Relaxed surfaces of ScHfB4 (P6/mmm)

Miller indices refer to the conventional cell with roughly a = 3.1 Å, c = 7.0 Å. A slab's termination, or an adsorbate's site, needn't be the most stable one. Unless it was free, the lattice is the bulk crystal's, which may come from another functional.

A (10-12) slab (20 B, 5 Hf and 5 Sc atoms), relaxed in r2SCAN:
30
Lattice="3.1372 0 0 0 8.8723 0 0 0 24.3233" pbc="T T F"
B 1.569 3.655 7.69
B 0 8.185 7.683
Sc 0 5.536 7.791
Hf 1.569 1.107 7.859
B 0 3.071 8.17
B 1.569 7.565 8.236
B 0 1.906 9.639
B 1.569 6.378 9.643
Sc 1.569 3.883 10.052
Hf 0 8.3 10.058
B 1.569 1.358 10.34
B 0 5.825 10.359
B 1.569 0.265 11.807
B 0 4.715 11.801
Sc 0 2.217 12.162
Hf 1.569 6.653 12.162
B 1.569 4.168 12.517
B 0 8.591 12.522
B 1.569 3.075 13.983
B 0 7.481 13.964
Sc 1.569 0.551 14.271
Hf 0 5.006 14.266
B 0 2.528 14.685
B 1.569 6.927 14.681
B 1.569 5.741 16.087
B 0 1.363 16.153
Hf 1.569 3.326 16.464
Sc 0 7.77 16.532
B 1.569 0.778 16.633
B 0 5.121 16.641

A (0001) slab (16 B, 4 Hf and 4 Sc atoms), relaxed in r2SCAN:
24
Lattice="3.1372 0 0 0 5.4337 0 0 0 29.0275" pbc="T T F"
Sc 0 0 7.652
B 1.569 0.929 9.261
B 0 1.819 9.282
B 0 3.615 9.282
B 1.569 4.504 9.261
Hf 0 0 10.994
Hf 1.569 2.717 11.002
B 1.569 0.909 12.748
B 0 1.813 12.747
B 0 3.621 12.747
B 1.569 4.525 12.748
Sc 0 0 14.501
Sc 1.569 2.717 14.526
B 1.569 0.904 16.28
B 0 1.808 16.28
B 0 3.626 16.28
B 1.569 4.53 16.28
Hf 0 0 18.025
Hf 1.569 2.717 18.033
B 1.569 0.898 19.745
B 1.569 4.536 19.745
B 0 1.787 19.766
B 0 3.646 19.766
Sc 1.569 2.717 21.375

A (11-24) slab (36 B, 9 Hf and 9 Sc atoms), relaxed in r2SCAN:
54
Lattice="5.4337 0 0 0 9.4106 0 0 0 24.3705" pbc="T T F"
Sc 0 5.293 7.499
Hf 0 0.555 7.56
B 0.807 2.867 7.681
B 4.627 2.867 7.681
B 0.834 7.67 7.688
B 4.6 7.67 7.688
B 1.826 1.792 8.61
B 3.608 1.792 8.61
Sc 2.717 4.15 8.622
Hf 2.717 8.859 8.636
B 1.803 6.568 8.668
B 3.63 6.568 8.668
B 0.898 0.769 9.838
B 4.536 0.769 9.838
B 0.906 5.501 9.842
B 4.527 5.501 9.842
Sc 0 3.141 9.91
Hf 0 7.835 9.934
Sc 2.717 2.093 10.984
B 1.816 4.445 11.004
B 3.618 4.445 11.004
Hf 2.717 6.778 11.011
B 1.822 9.13 10.991
B 3.612 9.13 10.991
Sc 0 1.044 12.185
B 0.915 3.403 12.185
B 4.519 3.403 12.185
Hf 0 5.749 12.185
B 0.915 8.095 12.186
B 4.519 8.095 12.186
B 1.822 2.369 13.379
B 3.612 2.369 13.379
Hf 2.717 4.72 13.36
B 1.816 7.054 13.367
B 3.618 7.054 13.367
Sc 2.717 9.405 13.387
Hf 0 3.663 14.436
B 0.898 1.319 14.533
B 4.536 1.319 14.533
B 0.906 5.998 14.528
B 4.527 5.998 14.528
Sc 0 8.358 14.46
Hf 2.717 2.639 15.734
B 1.803 4.931 15.703
B 3.63 4.931 15.703
Sc 2.717 7.349 15.748
B 1.826 0.296 15.76
B 3.608 0.296 15.76
B 0.834 3.828 16.683
B 4.6 3.828 16.683
B 0.807 8.632 16.689
B 4.627 8.632 16.689
Hf 0 1.533 16.811
Sc 0 6.206 16.872

A (10-13) slab (48 B, 12 Hf and 12 Sc atoms), relaxed in r2SCAN:
72
Lattice="3.1372 0 0 0 21.5058 0 0 0 25.6327" pbc="T T F"
Sc 0 0.223 7.552
B 0 2.654 7.874
B 1.569 13.363 7.879
B 1.569 1.943 8.306
B 0 12.676 8.336
Hf 0 15.052 8.339
Hf 1.569 4.371 8.416
B 0 17.564 8.678
B 1.569 6.87 8.752
B 1.569 16.932 9.026
B 0 6.212 9.11
Sc 0 8.7 9.177
Sc 1.569 19.426 9.206
B 1.569 0.484 9.428
B 0 11.232 9.45
B 1.569 10.525 9.999
B 0 21.287 9.989
Hf 0 2.272 10.226
Hf 1.569 12.998 10.181
B 0 4.784 10.317
B 1.569 15.518 10.257
B 0 14.85 10.848
B 1.569 4.107 10.892
Sc 0 17.376 11.05
Sc 1.569 6.631 11.097
B 1.569 9.15 11.175
B 0 19.903 11.164
B 0 8.476 11.786
B 1.569 19.218 11.756
Hf 0 10.961 11.924
Hf 1.569 0.209 11.952
B 1.569 2.735 12.102
B 0 13.479 12.063
B 1.569 12.794 12.65
B 0 2.055 12.69
Sc 0 4.572 12.843
Sc 1.569 15.33 12.79
B 1.569 17.847 12.943
B 0 7.109 12.983
B 0 17.167 13.531
B 1.569 6.424 13.57
Hf 1.569 8.942 13.709
Hf 0 19.694 13.681
B 1.569 11.426 13.846
B 0 0.684 13.877
B 1.569 0 14.469
B 0 10.753 14.457
Sc 0 13.272 14.536
Sc 1.569 2.526 14.583
B 0 15.796 14.741
B 1.569 5.052 14.784
B 1.569 15.119 15.316
B 0 4.385 15.375
Hf 1.569 17.63 15.407
Hf 0 6.904 15.452
B 0 9.377 15.634
B 1.569 20.121 15.643
B 1.569 8.671 16.182
B 0 19.419 16.205
Sc 0 0.476 16.427
Sc 1.569 11.203 16.456
B 1.569 13.691 16.523
B 0 2.971 16.607
B 0 13.033 16.88
B 1.569 2.339 16.954
Hf 0 15.531 17.217
Hf 1.569 4.851 17.294
B 1.569 7.226 17.297
B 0 17.96 17.327
B 0 6.54 17.754
B 1.569 17.248 17.759
Sc 1.569 19.68 18.081

A (20-23) slab (36 B, 9 Hf and 9 Sc atoms), relaxed in r2SCAN with the first 21 atoms held:
54
Lattice="3.1372 0 0 1.5686 16.2235 0 0 0 25.7532" pbc="T T F"
B 1.569 7.137 11.024
Hf 3.137 9.097 11.115
B 1.569 11.056 11.206
B 3.137 2.717 11.597
Sc 1.569 4.699 11.702
B 3.137 6.682 11.807
B 3.137 14.566 12.198
Hf 3.137 0.302 12.289
B 1.569 2.262 12.38
B 1.569 10.146 12.772
Sc 3.137 12.129 12.877
B 1.569 14.111 12.981
B 3.137 5.772 13.373
Hf 1.569 7.732 13.464
B 3.137 9.691 13.555
B 1.569 1.352 13.947
Sc 3.137 3.334 14.051
B 1.569 5.317 14.156
B 1.569 13.201 14.547
Hf 3.137 15.161 14.638
B 3.137 0.897 14.73
B 1.569 1.205 7.656
Hf 3.137 2.951 7.657
Sc 3.137 14.833 8.11
B 3.137 0.666 8.291
B 1.569 12.969 8.265
B 3.137 8.654 8.793
Hf 1.569 10.473 8.755
B 3.137 12.453 8.818
B 1.569 4.068 9.251
Sc 3.137 6.105 9.326
B 1.569 8.111 9.439
B 1.569 15.917 9.841
Hf 1.569 1.665 9.989
B 3.137 3.628 10.005
B 3.137 11.493 10.419
Sc 1.569 13.505 10.573
B 3.137 15.463 10.621
B 3.137 8.782 15.146
Sc 1.569 10.758 15.182
B 3.137 12.778 15.327
B 1.569 4.34 15.755
Hf 3.137 6.286 15.819
B 1.569 8.349 15.927
B 3.137 3.84 16.333
B 1.569 16.155 16.298
Sc 1.569 1.972 16.481
B 3.137 11.872 16.912
Hf 1.569 13.83 17.004
B 3.137 15.626 16.953
B 1.569 11.374 17.479
B 1.569 7.441 17.573
Sc 3.137 9.577 17.66
B 3.137 7.218 17.991
